Relaxed surfaces of Sc2HfN3 (P-3m1)

Miller indices refer to the conventional cell with roughly a = 3.2 Å, c = 7.8 Å. A slab's termination, or an adsorbate's site, needn't be the most stable one. Unless it was free, the lattice is the bulk crystal's, which may come from another functional.

A (10-12) slab with OH added as an adsorbate (1 H, 8 Hf, 24 N, 1 O and 16 Sc atoms), relaxed in RPBE with the first 24 atoms held:
50
Lattice="6.437 0 0 0 9.6626 0 0 0 21.8671" pbc="T T F"
N 0 3.218 6.281
N 3.219 3.218 6.281
Sc 1.609 4.793 6.346
Sc 4.828 4.793 6.346
N 0 6.492 6.277
N 3.219 6.492 6.277
N 0 9.607 6.257
N 3.219 9.607 6.257
Sc 1.609 1.644 6.355
Sc 4.828 1.644 6.355
Hf 1.609 8.07 6.383
Hf 4.828 8.07 6.383
N 1.609 1.608 8.524
N 4.828 1.608 8.524
Sc 0 3.214 8.547
Sc 3.219 3.214 8.547
N 1.609 4.843 8.522
N 4.828 4.843 8.522
N 1.609 8.048 8.489
N 4.828 8.048 8.489
Sc 0 0.04 8.581
Sc 3.219 0.04 8.581
Hf 0 6.422 8.574
Hf 3.219 6.422 8.574
N 0.002 0.012 10.833
N 3.218 0.019 10.846
Sc 1.635 1.61 10.811
Sc 4.804 1.608 10.811
N 3.217 3.254 10.846
Hf 1.635 4.83 10.819
Hf 4.801 4.83 10.817
N 0 6.43 10.833
N 3.219 6.435 10.847
Sc 1.612 8.075 10.819
Sc 4.825 8.073 10.818
N 0.001 3.236 10.884
Hf 6.433 3.211 12.988
Sc 0 6.489 13.016
Sc 3.219 6.495 13.025
Sc 3.222 9.636 13.015
Sc 6.436 9.649 13
N 1.599 1.672 13.096
N 4.846 1.663 13.075
N 1.592 4.802 13.055
N 4.842 4.798 13.057
N 1.611 8.063 13.072
N 4.828 8.064 13.072
Hf 3.217 3.211 13.35
O 3.28 3.295 15.353
H 2.714 2.945 16.05

A (10-12) slab with OH added as an adsorbate (1 H, 8 Hf, 24 N, 1 O and 16 Sc atoms), relaxed in RPBE with the first 24 atoms held:
50
Lattice="6.437 0 0 0 9.6626 0 0 0 21.8671" pbc="T T F"
N 0 3.218 6.281
N 3.219 3.218 6.281
Sc 1.609 4.793 6.346
Sc 4.828 4.793 6.346
N 0 6.492 6.277
N 3.219 6.492 6.277
N 0 9.607 6.257
N 3.219 9.607 6.257
Sc 1.609 1.644 6.355
Sc 4.828 1.644 6.355
Hf 1.609 8.07 6.383
Hf 4.828 8.07 6.383
N 1.609 1.608 8.524
N 4.828 1.608 8.524
Sc 0 3.214 8.547
Sc 3.219 3.214 8.547
N 1.609 4.843 8.522
N 4.828 4.843 8.522
N 1.609 8.048 8.489
N 4.828 8.048 8.489
Sc 0 0.04 8.581
Sc 3.219 0.04 8.581
Hf 0 6.422 8.574
Hf 3.219 6.422 8.574
N 0 0.013 10.849
N 3.219 0.015 10.837
Sc 1.607 1.579 10.789
Sc 4.83 1.579 10.789
Hf 1.597 4.879 10.818
Hf 4.84 4.879 10.818
N 0 6.427 10.802
N 0 3.238 10.882
N 3.219 3.241 10.878
N 3.219 6.441 10.861
Sc 1.596 8.056 10.853
Sc 4.84 8.056 10.853
Hf 0 3.216 12.99
Hf 3.219 3.214 12.987
Sc 3.219 6.499 13.047
Sc 0 9.645 13.02
Sc 3.218 9.636 13.018
N 1.607 1.679 13.101
N 4.83 1.679 13.101
N 1.624 4.77 13.056
N 4.813 4.77 13.056
N 1.627 8.09 13.071
N 4.81 8.09 13.072
Sc 0 6.503 13.45
O 0.004 6.355 15.389
H 6.418 6.883 16.194

A (10-12) slab with HfNSc2 beyond the crystal's formula (5 Hf, 13 N and 10 Sc atoms), relaxed in r2SCAN:
28
Lattice="3.185 0 0 0 9.5599 0 0 0 24.0463" pbc="T T F"
N 0 6.404 7.518
N 0 9.531 7.511
Sc 1.593 1.445 7.581
Sc 1.593 4.923 7.564
Hf 1.593 7.972 7.655
N 1.593 1.597 9.716
N 1.593 4.795 9.749
N 1.593 7.962 9.742
Sc 0 0.036 9.841
Sc 0 3.173 9.837
Hf 0 6.352 9.818
N 0 0.005 12.023
Sc 1.593 1.584 12.031
N 0 3.199 12.008
Hf 1.593 4.785 12.023
N 0 6.371 12.038
Sc 1.593 7.985 12.016
Hf 0 3.218 14.228
Sc 0 6.397 14.209
Sc 0 9.534 14.206
N 1.593 1.608 14.305
N 1.593 4.775 14.297
N 1.593 7.972 14.331
Hf 1.593 1.598 16.391
N 0 0.039 16.535
N 0 3.166 16.528
Sc 1.593 4.647 16.482
Sc 1.593 8.125 16.465

A (10-12) slab with HfNSc2 beyond the crystal's formula (10 Hf, 28 N and 20 Sc atoms), relaxed in r2SCAN:
58
Lattice="3.185 0 0 0 19.1198 0 0 0 24.0463" pbc="T T F"
N 0 6.381 7.536
N 0 9.491 7.488
N 0 16.004 7.532
N 0 19.102 7.542
Sc 1.593 1.619 7.616
N 0 3.185 7.559
Sc 1.593 4.728 7.59
Hf 1.593 7.921 7.627
Sc 1.593 10.988 7.568
Sc 1.593 14.508 7.568
Hf 1.593 17.597 7.664
N 1.593 7.939 9.711
N 1.593 11.15 9.695
N 1.593 14.365 9.742
N 1.593 17.539 9.745
N 1.593 1.599 9.763
Sc 0 3.166 9.795
N 1.593 4.791 9.76
Hf 0 6.345 9.805
Sc 0 9.586 9.815
Sc 0 12.736 9.823
Hf 0 15.923 9.829
Sc 0 0.052 9.855
N 0 0.013 12.042
Sc 1.593 1.591 12.039
N 0 3.207 12.034
Hf 1.593 4.785 12.023
N 0 6.363 12.012
Sc 1.593 7.979 12.007
N 0 9.557 12.004
Sc 1.593 11.138 12.004
N 0 12.752 12.002
Hf 1.593 14.345 12.023
N 0 15.938 12.045
Sc 1.593 17.552 12.042
Hf 0 3.224 14.241
Sc 0 9.518 14.191
Hf 0 12.766 14.217
Sc 0 15.953 14.223
Sc 0 19.103 14.232
N 1.593 1.631 14.335
N 1.593 4.779 14.286
Sc 0 6.404 14.251
N 1.593 7.97 14.283
N 1.593 11.15 14.301
N 1.593 14.325 14.304
N 1.593 17.539 14.351
Hf 1.593 1.649 16.419
Sc 1.593 7.95 16.43
Hf 1.593 11.093 16.382
N 0 3.189 16.51
Sc 1.593 4.842 16.456
N 0 6.385 16.487
N 0 9.587 16.504
N 0 12.685 16.514
Sc 1.593 14.181 16.478
Sc 1.593 17.701 16.478
N 0 0.078 16.558

A (0001) slab (4 Hf, 12 N and 8 Sc atoms), relaxed in r2SCAN with the first 10 atoms held:
24
Lattice="3.185 0 0 0 5.5166 0 0 0 30.6153" pbc="T T F"
Hf 0 0 12.674
Hf 1.593 2.758 12.674
N 1.593 0.919 13.945
N 0 3.678 13.945
Sc 0 1.839 15.308
Sc 1.593 4.597 15.308
N 0 0 16.578
N 1.593 2.758 16.578
Sc 1.593 0.919 17.849
Sc 0 3.678 17.849
Sc 1.593 4.431 7.722
N 0 5.365 8.696
N 1.593 2.885 8.946
Sc 1.593 1.01 9.882
Sc 0 3.657 10.097
N 0 1.822 11.378
N 1.593 4.621 11.457
N 0 1.814 19.187
N 1.593 4.61 19.222
Hf 1.593 2.793 20.409
Hf 0 5.496 20.599
N 0 3.594 21.619
N 1.593 1.04 21.789
Sc 0 2.019 22.886

A (10-13) slab (6 Hf, 18 N and 12 Sc atoms), relaxed in r2SCAN with the first 14 atoms held:
36
Lattice="3.185 0 0 1.5925 11.3769 0 0 0 25.9977" pbc="T T F"
N 1.593 6.899 10.926
Sc 3.185 8.503 11.286
N 1.593 10.043 11.579
Sc 1.593 0.207 11.872
N 3.185 1.811 12.232
Hf 1.593 3.352 12.526
N 3.185 4.893 12.819
Sc 1.593 6.497 13.179
N 3.185 8.037 13.472
Sc 1.593 9.578 13.765
N 3.185 11.182 14.125
Hf 3.185 1.346 14.418
N 1.593 2.887 14.712
Sc 3.185 4.49 15.072
Sc 1.593 1.326 7.579
N 3.185 2.712 7.821
Sc 1.593 4.274 8.207
N 3.185 5.837 8.464
Hf 1.593 7.337 8.866
N 3.185 8.837 9.073
Sc 1.592 10.409 9.368
N 1.593 0.667 9.601
Sc 3.185 2.202 10.024
N 1.593 3.816 10.322
Hf 3.185 5.327 10.681
N 1.593 6.03 15.389
Sc 3.185 7.564 15.628
N 1.592 9.176 16.062
Hf 3.185 10.782 16.493
N 3.185 0.934 16.57
Sc 1.593 2.543 16.895
N 3.185 4.006 17.213
Sc 1.592 5.578 17.499
N 3.185 7.077 17.852
Hf 1.592 8.678 18.13
N 3.185 9.961 18.354

A (10-14) slab (7 Hf, 21 N and 14 Sc atoms), relaxed in r2SCAN:
42
Lattice="3.185 0 0 0 13.5163 0 0 0 25.5724" pbc="T T F"
Sc 1.593 0.938 7.608
N 1.593 7.76 7.686
N 0 2.269 8.043
Hf 0 8.992 8.075
Sc 1.593 3.745 8.634
N 1.593 10.523 8.605
N 0 5.219 9.141
Sc 0 11.945 9.062
Hf 1.593 6.718 9.435
N 1.593 0.038 9.521
N 0 8.244 10.075
Sc 0 1.483 10.155
N 1.593 3.041 10.68
Sc 1.593 9.79 10.715
Hf 0 4.526 11.246
N 0 11.275 11.182
N 1.593 6.003 11.691
Sc 1.593 12.761 11.674
N 0 0.762 12.259
Sc 0 7.514 12.254
Hf 1.593 2.258 12.786
N 1.593 9.017 12.786
N 0 3.755 13.313
Sc 0 10.519 13.318
Sc 1.593 5.273 13.899
N 1.593 12.03 13.881
Hf 0 13.508 14.327
N 0 6.758 14.391
N 1.593 1.476 14.892
Sc 1.593 8.243 14.858
Sc 0 3.034 15.417
N 0 9.789 15.497
N 1.593 4.479 16.051
Hf 1.593 11.316 16.137
N 0 12.814 16.431
Sc 0 6.088 16.511
Sc 1.593 0.772 16.938
N 1.593 7.51 16.967
N 0 2.248 17.53
Hf 0 9.042 17.497
N 1.593 10.273 17.887
Sc 1.593 3.579 17.964
